Relaxed point defects in P (P-1)

Each is one defect in a periodic cell, named by the atoms that it adds and removes. Nearby atoms may have rearranged, and its site needn't be the most stable one. Unless it was free, the lattice is the bulk crystal's, which may come from another functional.

S in place of one P atom (P47S, charge +1), loosely relaxed in r2SCAN+rVV10:
48
Lattice="-10.9565 0.019 -0.0435 1.8295 1.1893 -10.7424 -3.4757 -10.5948 -0.0748" pbc="T T T"
P -5.136 -2.129 -10.583
P 0.433 -2.221 -10.505
P -9.841 -7.566 -10.435
P -4.378 -7.53 -10.219
P -9.267 -5.459 -10.237
P -3.846 -5.414 -10.133
P -12.474 -9.573 -8.94
P -10.731 -6.326 -8.872
P -3.523 0.904 -8.858
P -5.439 -6.212 -8.838
P -1.959 -2.534 -8.096
P -7.605 -2.458 -7.807
P -7.978 -8.299 -7.552
P -2.449 -8.22 -7.461
P -3.733 -3.657 -7.451
P -5.002 0.169 -7.427
P 0.45 0.273 -7.421
P -1.725 -4.422 -7.012
P -12.003 -9.723 -6.808
P -6.519 -9.729 -6.794
P -7.712 -4.393 -6.777
P -9.447 -3.072 -6.812
S -2.441 -2.678 -5.97
P -7.707 -2.533 -5.618
P -4.85 -6.801 -5.193
P -10.408 -6.759 -5.116
P -3.03 -6.158 -4.162
P -4.808 -4.867 -4.16
P -8.646 -6.183 -3.96
P -0.682 0.314 -4.034
P -6.051 0.385 -3.988
P -10.422 -4.917 -3.929
P -13.108 -9.713 -3.472
P -7.549 -9.586 -3.355
P -10.277 -1.204 -3.325
P -4.614 -1.11 -3.307
P -4.794 -6.725 -3.009
P -10.459 -6.862 -2.936
P -3.669 -10.353 -1.98
P -7.318 -3.088 -1.985
P -9.027 -10.35 -1.939
P -2 -3.221 -1.85
P -8.89 -3.893 -0.701
P -8.338 -1.78 -0.549
P -3.451 -3.914 -0.367
P -2.786 -1.83 -0.344
P -13.085 -7.186 -0.233
P -7.595 -7.19 -0.243

S in place of one P atom (P47S, charge -1), loosely relaxed in r2SCAN+rVV10:
48
Lattice="-10.9565 0.019 -0.0435 1.8295 1.1893 -10.7424 -3.4757 -10.5948 -0.0748" pbc="T T T"
P -9.714 -7.507 -10.561
P 0.441 -2.191 -10.556
P -5.071 -2.068 -10.555
P -4.186 -7.326 -10.258
P -9.317 -5.409 -10.155
P -3.832 -5.182 -9.987
P -10.889 -6.439 -9.037
P -5.538 -6.129 -9.034
P -9.049 0.925 -8.798
P -3.426 0.863 -8.752
P -7.598 -2.523 -7.885
P -1.924 -2.731 -7.752
P -8.002 -8.21 -7.704
P -5.099 0.273 -7.478
P -2.54 -8.299 -7.444
P -2.226 -4.844 -7.375
P 0.359 0.184 -7.397
P -7.718 -4.45 -6.862
P -3.78 -3.344 -6.944
P -9.44 -3.105 -6.852
P -12.116 -9.795 -6.732
P -6.711 -9.637 -6.65
P -7.647 -2.596 -5.707
S -2.396 -2.267 -5.633
P -10.362 -6.794 -5.188
P -4.981 -6.713 -5.169
P -3.108 -6.151 -4.203
P -10.504 -4.927 -4.086
P -8.664 -6.116 -3.98
P -4.869 -4.889 -3.977
P -0.633 0.338 -4.037
P -6.031 0.408 -3.91
P -13.091 -9.656 -3.397
P -10.201 -1.167 -3.371
P -7.539 -9.56 -3.27
P -4.546 -1.086 -3.336
P -10.474 -6.834 -3.002
P -4.811 -6.839 -2.99
P -7.285 -3.046 -1.952
P -1.899 -3.141 -1.926
P -0.182 0.185 -1.903
P -5.501 0.179 -1.801
P -8.802 -3.924 -0.655
P -7.425 -7.149 -0.476
P -3.392 -3.895 -0.513
P -8.359 -1.787 -0.517
P -13.006 -7.182 -0.406
P -2.77 -1.807 -0.417

S in place of one P atom (P47S, atomic moments summing to 0.5 μB), loosely relaxed in r2SCAN+rVV10:
48
Lattice="-10.9565 0.019 -0.0435 1.8295 1.1893 -10.7424 -3.4757 -10.5948 -0.0748" pbc="T T T"
P -9.739 -7.527 -10.561
P 0.475 -2.192 -10.562
P -5.057 -2.06 -10.573
P -4.153 -7.409 -10.245
P -9.246 -5.432 -10.201
P -3.742 -5.294 -9.896
P -10.791 -6.403 -9.003
P -5.507 -6.217 -9.007
P -9.017 0.968 -8.764
P -3.447 0.88 -8.733
P -2.037 -2.557 -7.89
P -7.629 -2.497 -7.879
P -8.027 -8.244 -7.618
P -2.391 -4.705 -7.537
P -5.114 0.239 -7.477
P -2.476 -8.257 -7.387
P 0.383 0.245 -7.358
P -7.745 -4.434 -6.871
P -3.864 -3.176 -6.935
P -9.477 -3.103 -6.879
P -12.077 -9.784 -6.7
P -6.721 -9.693 -6.628
P -7.711 -2.589 -5.697
S -2.22 -2.471 -5.75
P -10.34 -6.79 -5.184
P -4.97 -6.683 -5.245
P -3.131 -6.152 -4.192
P -10.496 -4.94 -4.036
P -4.903 -4.893 -3.993
P -0.655 0.349 -4.018
P -8.663 -6.132 -3.941
P -6.067 0.396 -3.907
P -13.097 -9.667 -3.409
P -10.218 -1.172 -3.383
P -4.561 -1.086 -3.365
P -7.574 -9.558 -3.263
P -4.869 -6.878 -3.074
P -10.491 -6.869 -3.005
P -7.29 -3.047 -1.969
P -1.933 -3.166 -1.917
P -0.174 0.177 -1.893
P -5.522 0.124 -1.81
P -8.798 -3.916 -0.654
P -3.386 -3.885 -0.453
P -8.343 -1.78 -0.524
P -12.992 -7.157 -0.37
P -7.315 -7.122 -0.433
P -2.737 -1.8 -0.402
